Relaxed surfaces of In2Mo3O12 (Pbcn)

Miller indices refer to the conventional cell with roughly a = 13.4 Å, b = 9.7 Å, c = 9.8 Å. A slab's termination, or an adsorbate's site, needn't be the most stable one. Unless it was free, the lattice is the bulk crystal's, which may come from another functional.

A (023) slab (32 In, 48 Mo and 192 O atoms), relaxed in r2SCAN with the first 128 atoms held:
272
Lattice="13.344 0 0 0 34.9836 0 0 0 27.4677" pbc="T T F"
In 5.081 13.835 11.331
In 1.591 31.327 11.331
O 11.002 0.753 11.434
O 8.553 4.128 11.383
O 9.014 18.245 11.434
O 11.463 21.619 11.383
O 5.437 11.733 11.542
O 9.825 14.592 11.544
O 1.235 29.225 11.542
O 10.191 32.084 11.544
Mo 6.672 10.475 11.574
Mo 0 27.967 11.574
Mo 1.943 0.024 11.944
Mo 4.729 17.516 11.944
O 1.235 3.691 12.016
O 5.92 8.955 12.037
O 5.437 21.183 12.016
O 0.752 26.447 12.037
O 5.92 0.265 12.075
O 9.825 6.626 12.068
In 11.753 7.502 12.077
O 0.374 8.381 12.121
O 7.046 14.206 12.129
O 0.752 17.757 12.075
O 10.191 24.118 12.068
In 8.263 24.994 12.077
O 6.298 25.873 12.121
O 12.97 31.698 12.129
Mo 1.943 9.167 12.211
Mo 4.729 26.659 12.211
O 0.374 0.404 12.638
Mo 8.615 5.443 12.556
O 7.046 6.229 12.646
O 6.298 17.896 12.638
Mo 11.401 22.935 12.556
O 12.97 23.721 12.646
O 12.592 5.655 12.73
In 5.081 7.109 12.69
O 3.153 7.984 12.698
O 12.592 14.345 12.692
O 7.424 23.147 12.73
In 1.591 24.6 12.69
O 3.519 25.476 12.698
O 7.424 31.837 12.692
O 7.907 10.919 12.751
Mo 8.615 14.586 12.823
O 12.109 28.411 12.751
Mo 11.401 32.078 12.823
O 3.153 0.018 13.223
O 12.109 2.877 13.225
Mo 0 4.135 13.193
O 3.519 17.51 13.223
O 7.907 20.369 13.225
Mo 6.672 21.627 13.193
O 4.33 13.857 13.332
O 2.342 31.349 13.332
In 11.753 0.776 13.436
O 4.33 5.246 13.423
O 1.881 10.483 13.384
In 8.263 18.267 13.436
O 2.342 22.737 13.423
O 4.791 27.975 13.384
O 8.553 16.168 13.6
O 11.463 33.66 13.6
O 4.791 2.455 13.868
O 1.881 19.947 13.868
In 5.081 0.356 14.031
O 9.014 13.378 14.045
In 1.591 17.848 14.031
O 11.002 30.869 14.045
O 9.014 4.766 14.135
O 11.463 8.14 14.084
O 11.002 22.258 14.135
O 8.553 25.632 14.084
O 9.825 1.113 14.244
O 1.235 15.746 14.243
O 10.191 18.605 14.244
O 5.437 33.238 14.243
Mo 0 14.488 14.274
Mo 6.672 31.98 14.274
Mo 4.729 4.037 14.645
Mo 1.943 21.529 14.645
O 5.437 7.704 14.717
O 0.752 12.968 14.738
O 1.235 25.196 14.717
O 5.92 30.46 14.738
O 7.046 0.727 14.83
O 0.752 4.278 14.776
O 10.191 10.639 14.769
In 8.263 11.515 14.778
O 6.298 12.394 14.821
O 12.97 18.219 14.83
O 5.92 21.77 14.776
O 9.825 28.131 14.769
In 11.753 29.006 14.778
O 0.374 29.886 14.821
Mo 4.729 13.18 14.912
Mo 1.943 30.672 14.912
O 6.298 4.417 15.339
Mo 11.401 9.456 15.257
O 12.97 10.242 15.347
O 0.374 21.909 15.339
Mo 8.615 26.948 15.257
O 7.046 27.734 15.347
O 12.592 0.866 15.393
O 7.424 9.668 15.43
In 1.591 11.121 15.391
O 3.519 11.997 15.399
O 7.424 18.358 15.393
O 12.592 27.16 15.43
In 5.081 28.613 15.391
O 3.153 29.489 15.399
Mo 8.615 1.107 15.524
O 12.109 14.932 15.452
Mo 11.401 18.599 15.524
O 7.907 32.424 15.452
O 3.519 4.031 15.924
O 7.907 6.89 15.926
Mo 6.672 8.148 15.894
O 3.153 21.523 15.924
O 12.109 24.382 15.926
Mo 0 25.64 15.894
O 4.33 0.378 16.033
O 2.342 17.87 16.033
In 8.263 4.788 16.137
O 4.791 14.496 16.085
In 11.753 22.28 16.137
O 1.881 31.987 16.085
O 12.485 6.164 7.393
O 7.531 23.656 7.393
O 2.014 14.388 7.809
O 4.658 31.88 7.809
O 4.365 5.804 8.033
O 2.307 23.296 8.033
O 2.014 11.642 8.273
O 4.658 29.134 8.273
O 1.219 7.846 8.431
O 5.453 25.338 8.431
O 11.476 0.23 8.74
O 8.54 17.722 8.74
Mo 0.061 6.456 8.772
In 1.358 9.815 8.802
O 9.985 10.137 8.817
Mo 6.61 23.948 8.772
In 5.314 27.307 8.802
O 10.031 27.629 8.817
Mo 1.964 13.289 9.076
Mo 4.708 30.781 9.076
O 6.457 4.265 9.198
O 0.961 4.962 9.185
O 12.749 10.229 9.17
O 0.215 21.757 9.198
O 5.711 22.454 9.185
O 7.267 27.72 9.17
O 9.967 2.57 9.321
O 10.049 20.062 9.321
Mo 4.789 4.987 9.443
Mo 1.883 22.478 9.443
O 7.071 1.303 9.616
O 1.605 16.74 9.627
O 12.945 18.795 9.616
O 5.067 34.231 9.627
In 8.032 3.088 9.676
O 3.547 3.713 9.746
In 11.984 20.58 9.676
O 3.125 21.205 9.746
Mo 11.355 1.495 9.846
Mo 8.661 18.987 9.846
O 12.929 2.371 9.862
O 7.087 19.862 9.862
In 1.56 3.148 10.032
O 7.395 10.35 10.042
Mo 11.162 10.49 9.961
O 0.424 13.481 9.968
In 5.112 20.639 10.032
O 12.621 27.842 10.042
Mo 8.854 27.982 9.961
O 6.247 30.972 9.968
O 12.293 6.889 10.083
O 3.415 13.518 10.123
O 7.723 24.381 10.083
O 3.257 31.01 10.123
O 11.066 12.238 10.441
O 12.292 16.061 10.383
Mo 0.239 17.317 10.435
O 8.95 29.729 10.441
O 7.724 33.553 10.383
Mo 6.433 34.809 10.435
O 2.358 9.834 10.617
O 4.314 27.326 10.617
O 2.268 1.239 10.699
O 4.404 18.731 10.699
O 4.803 6.174 10.757
In 11.832 14.091 10.774
O 1.869 23.666 10.757
In 8.184 31.583 10.774
O 4.841 15.922 11.173
O 1.831 33.414 11.173
O 11.046 9.371 11.348
O 8.97 26.863 11.348
O 2.298 9.252 16.119
O 4.374 26.744 16.119
O 8.503 2.701 16.295
O 11.513 20.193 16.295
In 1.512 4.532 16.693
O 8.54 12.449 16.711
In 5.16 22.024 16.693
O 11.475 29.941 16.711
O 11.076 17.384 16.769
O 8.94 34.876 16.769
O 10.986 8.789 16.851
O 9.03 26.281 16.851
Mo 13.105 1.306 17.033
O 2.278 6.386 17.026
Mo 6.911 18.798 17.033
O 4.394 23.877 17.026
O 1.052 2.562 17.084
O 5.62 20.054 17.084
O 9.929 5.105 17.344
O 10.087 22.597 17.344
O 5.949 8.273 17.425
O 1.051 11.734 17.385
In 11.784 15.476 17.436
O 0.723 25.765 17.425
O 5.621 29.226 17.385
In 8.232 32.967 17.436
O 12.919 5.143 17.5
Mo 2.182 8.133 17.507
O 7.096 22.634 17.5
Mo 4.49 25.625 17.507
O 0.415 16.253 17.606
Mo 1.989 17.128 17.621
O 6.257 33.744 17.606
Mo 4.683 34.62 17.621
O 9.797 14.91 17.722
O 10.219 32.402 17.722
O 11.739 1.884 17.841
In 5.312 15.535 17.792
O 8.277 19.375 17.841
In 1.36 33.027 17.792
O 6.273 17.32 17.851
O 0.399 34.812 17.851
Mo 8.555 13.637 18.024
Mo 11.461 31.128 18.024
O 3.377 16.053 18.147
O 3.295 33.545 18.147
O 0.595 8.395 18.298
O 12.383 13.661 18.282
O 6.887 14.358 18.27
O 6.077 25.886 18.298
O 7.633 31.153 18.282
O 13.129 31.85 18.27
Mo 11.38 5.334 18.391
Mo 8.636 22.826 18.391
O 4.804 0.901 18.727
O 3.359 8.486 18.651
In 11.986 8.808 18.666
Mo 13.282 12.167 18.695
O 1.868 18.393 18.727
O 3.313 25.978 18.651
In 8.03 26.3 18.666
Mo 6.733 29.659 18.695
O 12.125 10.777 19.036
O 7.891 28.269 19.036
O 11.33 6.981 19.194
O 8.686 24.473 19.194
O 8.979 12.819 19.435
O 11.037 30.311 19.435
O 11.33 4.235 19.659
O 8.686 21.727 19.659
O 0.859 12.459 20.075
O 5.813 29.951 20.075

A (100) slab (8 In, 12 Mo and 48 O atoms), relaxed in r2SCAN with the first 24 atoms held:
68
Lattice="9.6741 0 0 0 9.7668 0 0 0 27.558" pbc="T T F"
O 0.785 1.713 11.678
O 8.889 6.596 11.678
In 2.41 0.364 12.034
In 7.264 5.247 12.034
O 5.613 3.939 12.324
O 4.061 8.823 12.324
Mo 3.867 3.701 12.386
Mo 5.807 8.584 12.386
O 3.547 2.012 12.785
O 6.127 6.896 12.785
O 3.158 4.766 13.596
O 6.516 9.649 13.596
O 7.995 4.766 13.962
O 1.679 9.649 13.962
O 8.384 2.012 14.773
O 1.29 6.896 14.773
Mo 8.704 3.701 15.172
O 0.776 3.939 15.234
Mo 0.97 8.584 15.172
O 8.898 8.823 15.234
In 7.248 0.364 15.524
In 2.427 5.247 15.524
O 5.622 1.713 15.88
O 4.052 6.596 15.88
O 3.158 0.189 7.394
O 6.517 5.073 7.394
O 3.437 2.941 8.045
O 6.237 7.824 8.045
O 5.674 1.02 8.466
Mo 3.876 1.247 8.496
O 4 5.903 8.466
Mo 5.798 6.131 8.496
In 2.498 4.566 8.934
In 7.176 9.449 8.934
O 0.798 3.285 9.241
O 8.876 8.168 9.241
O 8.502 1.226 9.546
O 1.172 6.11 9.546
O 3.229 0.886 10.116
O 6.445 5.769 10.116
Mo 9.454 2.446 10.412
Mo 0.22 7.33 10.412
O 3.149 4.11 10.845
O 6.525 8.993 10.845
O 8.402 3.619 11.185
O 1.272 8.502 11.185
O 3.565 3.619 16.373
O 6.109 8.502 16.373
O 7.986 4.11 16.713
O 1.688 8.993 16.713
Mo 4.617 2.446 17.146
Mo 5.057 7.33 17.146
O 8.066 0.886 17.442
O 1.608 5.769 17.442
O 3.665 1.226 18.012
O 6.009 6.11 18.012
O 5.635 3.285 18.317
O 4.039 8.168 18.317
In 7.335 4.566 18.624
In 2.339 9.449 18.624
O 0.837 1.02 19.092
Mo 8.713 1.247 19.062
O 8.837 5.903 19.092
Mo 0.961 6.131 19.062
O 8.274 2.941 19.513
O 1.4 7.824 19.513
O 7.995 0.189 20.164
O 1.68 5.073 20.164

A (211) slab (24 In, 36 Mo and 144 O atoms), relaxed in r2SCAN with the first 110 atoms held:
204
Lattice="13.7469 0 0 -0.1312 19.1578 0 0 0 30.8725" pbc="T T F"
Mo 5.416 7.759 11.548
O 0.587 4.32 11.56
O 5.674 6.017 11.553
O 9.277 7.021 11.71
Mo 12.247 10.366 11.726
O 5.775 15.477 11.669
O 8.091 17.198 11.772
Mo 2.012 3.353 11.944
Mo 11.974 0.541 11.965
O 12.178 2.292 11.986
O 7.6 0.958 12.082
O 2.874 10.47 12.146
O 4.687 12.705 12.077
O 11.507 5.264 12.285
O 11.609 14.723 12.401
O 1.733 18.089 12.48
O 1.835 7.685 12.607
O 5.873 3.169 12.677
Mo 7.031 16.144 12.708
O 8.698 9.71 12.885
Mo 10.251 6.282 12.982
Mo 3.627 11.738 13.103
O 5.18 8.31 13.2
Mo 6.847 1.876 13.377
O 8.005 14.85 13.408
O 12.043 10.335 13.478
O 12.014 19.089 13.605
O 2.27 3.297 13.685
O 2.372 12.756 13.8
O 11.004 7.55 13.939
O 9.192 5.315 14.008
O 6.278 17.062 14.003
Mo 11.866 14.667 14.142
O 1.7 15.728 14.099
Mo 1.904 17.479 14.12
O 5.788 0.822 14.314
O 8.103 2.543 14.416
Mo 1.631 7.654 14.359
O 4.602 10.999 14.375
Mo 8.462 10.261 14.537
O 8.205 12.003 14.532
O 13.291 13.7 14.525
O 12.102 16.302 14.741
O 0.049 8.29 14.79
O 3.486 17.891 14.769
O 1.802 5.997 14.919
O 10.468 13.94 14.933
O 2.87 8.67 15.095
In 4.973 9.065 15.207
In 11.858 9.073 15.199
O 7.064 9.448 15.239
O 0.665 18.184 15.157
In 1.515 13.97 15.309
In 8.377 13.961 15.317
O 10.93 3.239 15.381
O 9.887 9.849 15.492
O 0.007 3.641 15.633
In 5.424 18.276 15.564
In 12.309 18.285 15.556
In 2.097 4.023 15.666
In 8.96 4.015 15.674
O 6.274 14.062 15.716
O 4.2 4.419 15.778
O 10.218 18.306 15.939
O 5.268 7.092 15.953
O 7.021 4.798 16.083
O 3.453 14.355 16.104
O 8.584 15.945 16.131
O 12.613 1.086 16.341
Mo 12.355 2.827 16.336
O 7.395 18.546 16.348
O 2.469 2.089 16.498
Mo 5.44 5.434 16.514
O 12.714 10.545 16.456
O 1.283 12.266 16.559
Mo 8.82 17.58 16.731
Mo 5.035 14.767 16.752
O 5.239 16.519 16.774
O 9.813 5.539 16.934
O 11.626 7.773 16.865
O 0.661 15.184 16.869
O 4.699 0.332 17.072
O 4.801 9.792 17.188
O 8.672 13.157 17.267
O 8.774 2.753 17.395
Mo 0.223 11.212 17.495
O 12.681 17.396 17.464
O 1.89 4.778 17.672
Mo 3.443 1.35 17.769
Mo 10.566 6.806 17.89
O 12.119 3.379 17.988
O 1.198 9.919 18.196
Mo -0.092 16.102 18.165
O 5.235 5.404 18.265
O 5.206 14.158 18.393
O 9.077 17.523 18.472
O 9.311 7.825 18.587
O 4.196 2.618 18.726
O 2.384 0.383 18.795
O 13.217 12.13 18.791
Mo 5.058 9.735 18.929
O 8.639 10.796 18.886
Mo 8.843 12.547 18.907
Mo 8.57 2.722 19.146
O 12.595 15.049 19.101
O 11.541 6.068 19.162
O 1.164 16.769 19.204
Mo 1.654 5.329 19.324
O 1.397 7.071 19.319
O 6.483 8.768 19.312
O 13.68 6.866 7.007
O 9.476 15.738 6.957
O 5.161 0.535 7.513
O 8.852 3.792 7.684
O 8.673 12.472 7.767
O 1.456 14.975 7.802
Mo 9.449 15.918 8.632
Mo 13.474 6.884 8.686
O 12.114 7.852 9.049
O 9.013 17.618 9.029
Mo 4.997 0.6 9.186
O 8.541 1.53 9.315
Mo 8.827 3.285 9.288
O 13.116 5.159 9.255
O 8.29 14.76 9.322
O 11.099 15.491 9.292
O 1.245 7.658 9.449
Mo 8.371 12.509 9.414
Mo 1.51 15.141 9.471
O 3.226 19.126 9.636
O 5.148 2.312 9.712
O 6.552 12.849 9.74
O 1.344 16.875 9.845
O 8.368 10.74 9.877
O 6.151 18.774 9.94
O 3.138 14.478 10.041
O 10.417 3.638 10.055
O 7.471 4.136 10.148
O 0.091 14.273 10.146
O 9.897 12.946 10.289
In 11.743 13.938 10.444
In 5.066 13.959 10.444
In 8.243 18.913 10.427
O 4.006 8.244 10.599
In 1.44 18.842 10.571
In 5.522 4.022 10.813
In 12.314 4.094 10.769
O 6.85 8.48 10.823
In 1.974 8.835 10.899
In 8.871 9.051 10.913
O 13.113 19.047 10.885
O 10.909 9.489 10.984
O 3.42 4.117 11.178
O 12.324 12.034 11.203
O 10.397 0.137 11.33
O 1.759 1.724 11.311
O 0.061 9.652 11.318
O 10.42 12.951 19.542
O 7.009 3.437 19.555
O 5.311 11.365 19.561
O 8.493 1.054 19.669
O 3.651 8.971 19.694
O 9.908 3.599 19.889
In 11.946 4.038 19.96
In 5.096 4.253 19.973
O 0.22 4.608 20.05
O 7.573 13.199 19.987
In 8.503 8.995 20.104
In 1.548 9.066 20.06
O 3.065 4.844 20.274
In 5.499 13.404 20.302
In 12.443 13.333 20.446
In 1.873 18.287 20.428
In 8.943 18.308 20.428
O 10.92 0.143 20.583
O 13.346 8.952 20.725
O 6.848 17.973 20.726
O 10.4 9.45 20.817
O 3.801 17.768 20.831
O 0.788 13.472 20.933
O 12.449 2.348 20.996
O 5.595 15.371 21.028
O 0.518 0.239 21.132
O 1.922 10.776 21.16
O 3.713 13.121 21.236
O 5.825 5.43 21.423
Mo 5.429 17.106 21.401
Mo 12.446 0.58 21.459
O 7.701 7.929 21.618
Mo 11.99 9.803 21.584
O 12.276 11.559 21.557
O 9.587 16.755 21.58
O 12.396 17.486 21.55
Mo 2.073 12.489 21.686
O 8.703 5.236 21.823
O 11.673 14.628 21.843
Mo 7.343 6.204 22.187
Mo 11.237 16.328 22.241
O 12.144 0.616 23.105
O 5.483 17.271 23.071
O 11.965 9.296 23.189
O 1.909 12.554 23.359
O 7.138 6.222 23.865
O 11.21 16.508 23.916

A (010) slab (16 In, 24 Mo and 96 O atoms), relaxed in r2SCAN:
136
Lattice="9.7668 0 0 0 13.344 0 0 0 35.4978" pbc="T T F"
O 6.915 1.318 7.212
O 7.735 12.026 7.212
O 8.832 4.99 7.413
O 5.819 8.354 7.413
Mo 7.325 0 8.199
Mo 8.648 4.78 9.067
Mo 6.002 8.564 9.067
O 8.788 0.435 9.249
O 5.862 12.909 9.249
O 6.917 4.461 9.446
O 7.734 8.883 9.446
O 9.691 3.423 9.611
O 4.959 9.921 9.611
O 9.155 6.288 9.915
O 5.495 7.056 9.915
In 0.121 1.552 10.475
In 4.763 11.792 10.475
In 5.379 5.123 10.636
In 9.271 8.221 10.636
O 4.624 3.188 10.947
O 0.26 10.156 10.947
O 4.071 0.37 11.277
O 0.812 12.974 11.277
O 1.933 2.219 11.409
O 2.95 11.124 11.409
O 3.57 5.76 11.59
O 1.314 7.584 11.59
Mo 3.643 1.977 11.8
Mo 1.24 11.367 11.8
O 8.686 1.925 12.165
O 5.964 11.419 12.165
O 6.544 5.443 12.369
O 8.106 7.901 12.369
Mo 2.442 6.672 12.591
Mo 7.325 6.672 13.366
O 3.94 2.075 13.543
O 0.944 11.269 13.543
O 1.584 5.536 13.629
O 3.299 7.808 13.629
Mo 8.626 1.917 13.923
Mo 6.025 11.427 13.923
O 6.965 2.256 14.392
O 8.514 5.88 14.376
O 6.137 7.464 14.376
O 7.685 11.088 14.392
O 9.126 0.339 14.523
O 5.524 13.005 14.523
O 9.72 3.138 14.56
O 4.93 10.206 14.56
In 5.141 1.618 15.285
In 9.51 11.726 15.285
In 0.418 5.04 15.356
In 4.465 8.304 15.356
O 4.874 3.614 15.939
O 0.009 9.729 15.939
O 4.055 6.36 16.184
O 0.828 6.984 16.184
O 3.462 1.012 16.431
O 2.096 4.277 16.399
O 2.787 9.067 16.399
O 1.421 12.332 16.431
Mo 3.768 4.721 16.749
Mo 1.115 8.623 16.749
O 6.334 1.036 17.02
O 8.909 4.632 17.011
O 5.741 8.712 17.011
O 8.316 12.308 17.02
Mo 2.442 0 17.459
Mo 7.325 0 18.039
O 1.45 1.036 18.477
O 4.025 4.632 18.486
O 0.858 8.712 18.486
O 3.433 12.308 18.477
Mo 8.651 4.721 18.749
Mo 5.999 8.623 18.749
O 8.346 1.012 19.067
O 6.98 4.277 19.099
O 7.671 9.067 19.099
O 6.305 12.332 19.067
O 8.939 6.36 19.314
O 5.711 6.984 19.314
O 9.758 3.614 19.559
O 4.892 9.729 19.559
In 5.302 5.04 20.142
In 9.348 8.304 20.142
In 0.257 1.618 20.212
In 4.626 11.726 20.212
O 4.837 3.138 20.938
O 0.046 10.206 20.938
O 4.243 0.339 20.975
O 0.641 13.005 20.975
O 2.082 2.256 21.106
O 3.63 5.88 21.122
O 1.253 7.464 21.122
O 2.801 11.088 21.106
Mo 3.742 1.917 21.575
Mo 1.141 11.427 21.575
O 6.467 5.536 21.868
O 8.183 7.808 21.868
O 8.823 2.075 21.955
O 5.827 11.269 21.955
Mo 2.442 6.672 22.132
Mo 7.325 6.672 22.907
O 1.661 5.443 23.129
O 3.222 7.901 23.129
O 3.803 1.925 23.333
O 1.081 11.419 23.333
Mo 8.527 1.977 23.698
Mo 6.124 11.367 23.698
O 8.453 5.76 23.908
O 6.197 7.584 23.908
O 6.816 2.219 24.089
O 7.834 11.124 24.089
O 8.954 0.37 24.221
O 5.696 12.974 24.221
O 9.507 3.188 24.55
O 5.143 10.156 24.55
In 0.495 5.123 24.862
In 4.388 8.221 24.862
In 5.004 1.552 25.023
In 9.646 11.792 25.023
O 4.272 6.288 25.583
O 0.612 7.056 25.583
O 4.808 3.423 25.887
O 0.076 9.921 25.887
O 2.033 4.461 26.052
O 2.85 8.883 26.052
O 3.905 0.435 26.249
O 0.979 12.909 26.249
Mo 3.765 4.78 26.43
Mo 1.118 8.564 26.43
Mo 2.442 0 27.299
O 3.948 4.99 28.085
O 0.935 8.354 28.085
O 2.031 1.318 28.286
O 2.852 12.026 28.286
